Relaxed structures from a DFT study of the aqueous cleavage of the Si-N bond of Si(NH2)3-NHSiH3 (a cluster model of silicon nitride) by HF with acetic acid; 3 further explicit waters, its parts already together

They can include metastable forms and fragments. Learned potentials proposed many of the starting structures.

The reactants' complex (2 C, 1 F, 21 H, 4 N, 5 O and 2 Si atoms, singlet), relaxed in B3LYP-D4 in a continuum of water:
35
pbc="F F F"
N -2.292 -1.608 -1.222
Si -1.269 -1.35 0.106
N -1.33 -2.725 1.088
N -1.979 0.127 0.923
N 0.337 -0.836 -0.163
Si 1.561 -1.557 -1.15
F -0.435 1.003 2.845
C -0.586 1.66 -3.367
C -0.584 1.979 -1.9
O -1.608 1.989 -1.215
O 0.611 2.215 -1.404
O 1.495 -0.714 3.098
O 0.971 2.396 1.135
O 3.135 0.685 1.401
H -2.492 -0.868 -1.891
H -2.358 -2.527 -1.653
H -2.192 -3.227 1.286
H -0.604 -2.919 1.773
H -2.942 -0.026 1.24
H -1.99 0.926 0.263
H 0.643 -0.019 0.369
H 2.224 -0.54 -2.002
H 2.617 -2.235 -0.352
H 0.899 -2.571 -2.007
H 0.378 1.922 1.782
H -1.588 1.799 -3.791
H 0.156 2.264 -3.906
H -0.299 0.6 -3.476
H -1.403 0.451 1.761
H 1.213 -1.522 2.645
H 0.716 -0.091 3.023
H 1.824 1.905 1.206
H 0.624 2.299 -0.38
H 2.632 0.12 2.042
H 3.911 0.996 1.89

The products' complex (2 C, 1 F, 21 H, 4 N, 5 O and 2 Si atoms, singlet), relaxed in B3LYP-D4 in a continuum of water:
35
pbc="F F F"
N 0.887 0.903 -0.089
Si 2.301 -0.145 -0.639
N 1.085 -1.669 -0.602
N 2.486 -0.33 -2.337
N 0.556 0.808 2.782
Si -0.665 1.928 3.304
F 3.301 1.23 -0.594
C -3.804 -0.047 -1.508
C -2.549 -0.33 -0.702
O -2.661 -0.773 0.475
O -1.431 -0.092 -1.258
O -0.064 0.733 -3.5
O -0.555 -1.79 1.794
O 3.118 -0.903 0.598
H 1.571 -2.539 -0.838
H -0.041 0.567 -0.441
H 0.641 -1.815 0.326
H 0.303 -1.564 -1.258
H 3.226 0.187 -2.807
H 3.883 -0.412 0.933
H 0.264 -0.175 2.711
H -0.086 3.293 3.255
H -1.803 1.825 2.359
H -1.186 1.695 4.68
H 0.818 0.927 0.965
H -3.868 1.037 -1.699
H -4.711 -0.376 -0.985
H -3.737 -0.546 -2.488
H -0.679 0.466 -2.78
H 0.813 0.443 -3.169
H -1.337 -1.406 1.304
H -0.86 -2.641 2.139
H 1.001 1.875 -0.391
H 1.459 0.858 3.257
H 2.322 -1.223 -2.796

An intermediate (2 C, 1 F, 21 H, 4 N, 5 O and 2 Si atoms, singlet), relaxed in B3LYP-D4 in a continuum of water:
35
pbc="F F F"
N 1.931 0.235 -0.143
Si 0.704 1.548 -0.957
N 1.947 2.054 -2.007
N -0.294 0.083 -1.548
N 0.265 2.115 0.612
Si -0.987 3.25 0.985
F -0.446 2.579 -1.691
C -1.379 -0.103 3.012
C -0.925 -0.784 1.736
O 0.239 -1.286 1.708
O -1.733 -0.833 0.757
O -2.066 -3.078 -0.76
O 0.64 -3.322 -0.078
O 1.663 -1.959 -2.183
H 2.349 -0.4 -0.833
H 2.705 0.696 0.346
H 1.805 2.804 -2.677
H 2.913 1.746 -1.964
H -0.959 0.356 -2.277
H -0.852 -0.332 -0.769
H 0.753 1.743 1.424
H -1.004 3.4 2.463
H -0.758 4.593 0.393
H -2.332 2.791 0.554
H -1.988 -2.268 -0.195
H -1.732 -0.88 3.711
H -2.207 0.594 2.824
H -0.541 0.422 3.492
H 1.45 -0.361 0.553
H -2.702 -3.647 -0.302
H -0.286 -3.454 -0.378
H 0.546 -2.577 0.57
H 1.646 -2.498 -2.988
H 0.301 -0.678 -1.932
H 1.333 -2.551 -1.455

An intermediate (2 C, 1 F, 21 H, 4 N, 5 O and 2 Si atoms, singlet), relaxed in B3LYP-D4 in a continuum of water:
35
pbc="F F F"
N 1.159 0.39 0.904
Si 1.109 -0.418 -0.912
N -0.832 -0.179 -0.915
N 3.048 -0.705 -0.669
N 1.112 -1.321 -2.442
Si 0.927 -3.003 -2.686
F 0.84 -1.896 -0.037
C -3.363 1.665 2.945
C -2.214 1.745 1.957
O -1.556 0.679 1.74
O -1.956 2.845 1.396
O 0.134 3.194 -0.27
O -1.146 -2.052 2.005
O 1.388 1.109 -1.619
H -1.106 0.429 -1.691
H 1.713 1.25 0.931
H -1.235 0.222 -0.049
H -1.302 -1.075 -1.067
H 3.515 -0.116 0.027
H 3.516 -0.524 -1.562
H 1.23 -0.757 -3.281
H 1.974 -3.828 -2.018
H -0.381 -3.542 -2.212
H 1.012 -3.279 -4.147
H 1.567 -0.249 1.592
H -3.867 2.633 3.068
H -4.09 0.914 2.596
H -2.984 1.32 3.919
H -0.64 3.01 0.333
H -0.157 3.921 -0.839
H -0.454 -2.109 1.321
H -1.392 -1.101 2.009
H 0.218 0.633 1.269
H 0.955 1.87 -1.175
H 3.258 -1.676 -0.422

An intermediate (2 C, 1 F, 21 H, 4 N, 5 O and 2 Si atoms, singlet), relaxed in B3LYP-D4 in a continuum of water:
35
pbc="F F F"
N 1.243 -1.722 0.888
Si 0.54 -0.173 0.672
N 0.127 0.365 -0.972
N -1.253 -0.971 0.768
N 0.176 0.902 2.017
Si 1.383 1.631 3.036
F 2.126 0.553 0.532
C -0.297 -3.689 -3.563
C -0.466 -2.603 -2.535
O 0.37 -1.6 -2.675
O -1.315 -2.654 -1.641
O -1.165 3.1 0.735
O 2.531 3.059 -0.564
O -3.145 1.239 0.163
H -2.513 1.975 0.344
H 2.248 -1.86 0.909
H -0.832 0.688 -1.108
H 0.742 1.087 -1.349
H -1.423 -1.483 1.638
H -2.004 -0.266 0.673
H -0.684 0.695 2.525
H 0.685 2.111 4.257
H 2.026 2.798 2.384
H 2.455 0.693 3.46
H -0.612 2.393 1.151
H 0.724 -4.095 -3.499
H -0.417 -3.263 -4.571
H -1.028 -4.491 -3.406
H 0.726 -2.584 1.022
H -0.678 3.354 -0.065
H 2.417 2.178 -0.157
H 0.24 -0.827 -1.95
H 2.354 3.677 0.161
H -1.373 -1.636 -0.015
H -3.908 1.416 0.733

An intermediate (2 C, 1 F, 21 H, 4 N, 5 O and 2 Si atoms, singlet), relaxed in B3LYP-D4 in a continuum of water:
35
pbc="F F F"
N -0.452 2.705 2.245
Si -0.795 1.238 1.443
N -2.262 0.517 0.876
N -0.636 2.199 -0.293
N 0.705 0.25 0.94
Si 2.317 0.924 1.404
F -0.849 0.372 2.903
C -0.056 -0.392 -4.045
C 0.256 -0.748 -2.604
O 0.064 -1.943 -2.223
O 0.662 0.173 -1.836
O -1.635 -2.159 -0.037
O 2.029 -2.913 -0.495
O 0.361 -2.505 1.76
H -0.472 2.765 3.259
H -0.395 3.617 1.804
H -1.859 -1.226 0.2
H -2.894 0.144 1.584
H -1.474 2.754 -0.493
H 0.15 2.856 -0.32
H 0.708 0.077 -0.102
H 2.455 2.228 0.727
H 3.33 -0.038 0.924
H 2.35 1.05 2.873
H -2.799 0.941 0.122
H 0.082 -1.256 -4.71
H -1.116 -0.089 -4.098
H 0.555 0.455 -4.387
H 1.337 -2.555 -1.097
H -1.034 -2.084 -0.815
H -0.459 -2.498 1.2
H 1.602 -2.879 0.383
H -0.488 1.559 -1.089
H 0.614 -0.697 1.367
H 0.099 -2.842 2.629

An intermediate (2 C, 1 F, 21 H, 4 N, 5 O and 2 Si atoms, singlet), relaxed in B3LYP-D4 in a continuum of water:
35
pbc="F F F"
N 1.729 -0.335 -0.238
Si 0.006 0.571 -0.222
N -1.597 1.672 -0.09
N -0.001 0.759 -2.025
N -0.905 -0.967 -0.127
Si -1.412 -1.987 -1.402
F 0.893 2.03 0.033
C 1.115 -3.649 3.555
C 1.134 -2.338 2.796
O 0.129 -1.562 2.976
O 2.086 -2.071 2.026
O -1.133 4.39 -1.241
O 0.79 3.238 -2.804
O 0.041 0.528 1.683
H -1.901 1.76 0.883
H 2.517 0.312 -0.324
H -1.468 2.63 -0.458
H -2.38 1.251 -0.597
H 0.581 0.105 -2.548
H 0.632 1.189 2.076
H -1.086 -1.352 0.798
H -2.059 -3.19 -0.811
H -0.3 -2.46 -2.277
H -2.4 -1.353 -2.323
H 1.805 -0.999 -1.014
H 2.086 -4.158 3.503
H 0.346 -4.302 3.108
H 0.831 -3.481 4.605
H -1.861 4.705 -1.796
H -0.451 4.054 -1.877
H 0.533 2.293 -2.523
H 0.626 3.273 -3.758
H 1.874 -0.893 0.627
H 0.122 -0.394 2.248
H -0.924 0.73 -2.46

An intermediate (2 C, 1 F, 21 H, 4 N, 5 O and 2 Si atoms, singlet), relaxed in B3LYP-D4 in a continuum of water:
35
pbc="F F F"
N 2.087 0.028 -0.377
Si 0.332 0.881 -0.699
N -1.328 1.954 -0.897
N 0.581 0.861 -2.507
N -0.55 -0.68 -0.68
Si -1.245 -1.624 -1.922
F 1.16 2.411 -0.6
C 1.45 -2.581 3.996
C 1.448 -1.49 2.963
O 2.446 -1.153 2.327
O 0.271 -0.918 2.796
O -2.537 0.948 1.898
O -1.521 1.65 -4.051
O 0.104 0.993 1.091
H -1.174 2.94 -0.668
H 2.86 0.673 -0.562
H -1.692 1.927 -1.856
H -2.069 1.618 -0.277
H 1.249 1.572 -2.807
H 0.531 1.779 1.46
H -0.791 -1.017 0.25
H -1.847 -2.841 -1.313
H -0.256 -2.072 -2.944
H -2.326 -0.941 -2.695
H 2.22 -0.778 -0.992
H 1.131 -2.167 4.965
H 2.448 -3.025 4.088
H 0.718 -3.353 3.713
H -2.698 1.729 2.447
H -1.575 0.987 1.68
H -0.738 1.297 -3.51
H -2.123 0.896 -4.134
H 2.201 -0.315 0.589
H 0.289 -0.166 2.095
H 0.944 -0.023 -2.867

An intermediate (2 C, 1 F, 21 H, 4 N, 5 O and 2 Si atoms, singlet), relaxed in B3LYP-D4 in a continuum of water:
35
pbc="F F F"
N -2.179 1.22 0.684
Si -1.006 0.558 -0.674
N 0.102 -0.143 -2.106
N -1.578 2.042 -1.817
N -0.589 -0.98 0.393
Si -1.505 -2.502 0.166
F -2.319 -0.301 -1.351
C 4.387 -1.256 0.009
C 2.983 -0.712 -0.184
O 2.079 -1.53 -0.547
O 2.768 0.518 0.016
O 0.361 2.195 2.671
O -1.089 -0.02 2.846
O 0.275 1.49 -0.071
H 0.877 -0.712 -1.707
H -2.106 2.234 0.811
H -0.41 -0.737 -2.765
H 0.555 0.592 -2.658
H -1.17 2.929 -1.506
H -1.311 1.936 -2.801
H 0.422 -1.186 0.265
H -0.895 -3.503 1.072
H -2.912 -2.278 0.551
H -1.373 -2.958 -1.232
H -3.165 1.011 0.502
H 5.087 -0.479 0.342
H 4.365 -2.074 0.746
H 4.743 -1.688 -0.941
H -0.174 1.387 2.917
H 0.395 2.108 1.695
H -1.583 -0.506 3.52
H -0.704 -0.697 1.427
H -1.924 0.787 1.62
H 1.189 1.092 -0.071
H -2.596 2.163 -1.823

An intermediate (2 C, 1 F, 21 H, 4 N, 5 O and 2 Si atoms, singlet), relaxed in B3LYP-D4 in a continuum of water:
35
pbc="F F F"
N -2.161 1.158 0.611
Si -1.013 0.597 -0.654
N 0.158 -0.072 -2.112
N -1.551 2.042 -1.894
N -0.462 -0.995 0.379
Si -1.501 -2.459 0.324
F -2.225 -0.372 -1.389
C 4.476 -1.157 -0.136
C 3.057 -0.659 -0.352
O 2.164 -1.528 -0.608
O 2.822 0.579 -0.262
O 0.536 1.55 2.743
O -1.851 0.006 3.052
O 0.293 1.516 -0.04
H 0.909 -0.687 -1.748
H -1.994 2.122 0.904
H -0.363 -0.604 -2.813
H 0.642 0.682 -2.608
H -1.244 2.949 -1.527
H -1.193 1.985 -2.852
H 0.513 -1.251 0.109
H -0.954 -3.413 1.318
H -2.884 -2.106 0.687
H -1.396 -3.04 -1.028
H -3.141 1.098 0.332
H 5.189 -0.33 -0.025
H 4.5 -1.779 0.774
H 4.778 -1.8 -0.977
H -0.246 1.028 3.017
H 0.451 1.586 1.761
H -2.51 0.358 3.668
H -0.372 -0.682 1.352
H -2.065 0.427 2.153
H 1.209 1.163 -0.182
H -2.571 2.086 -1.974
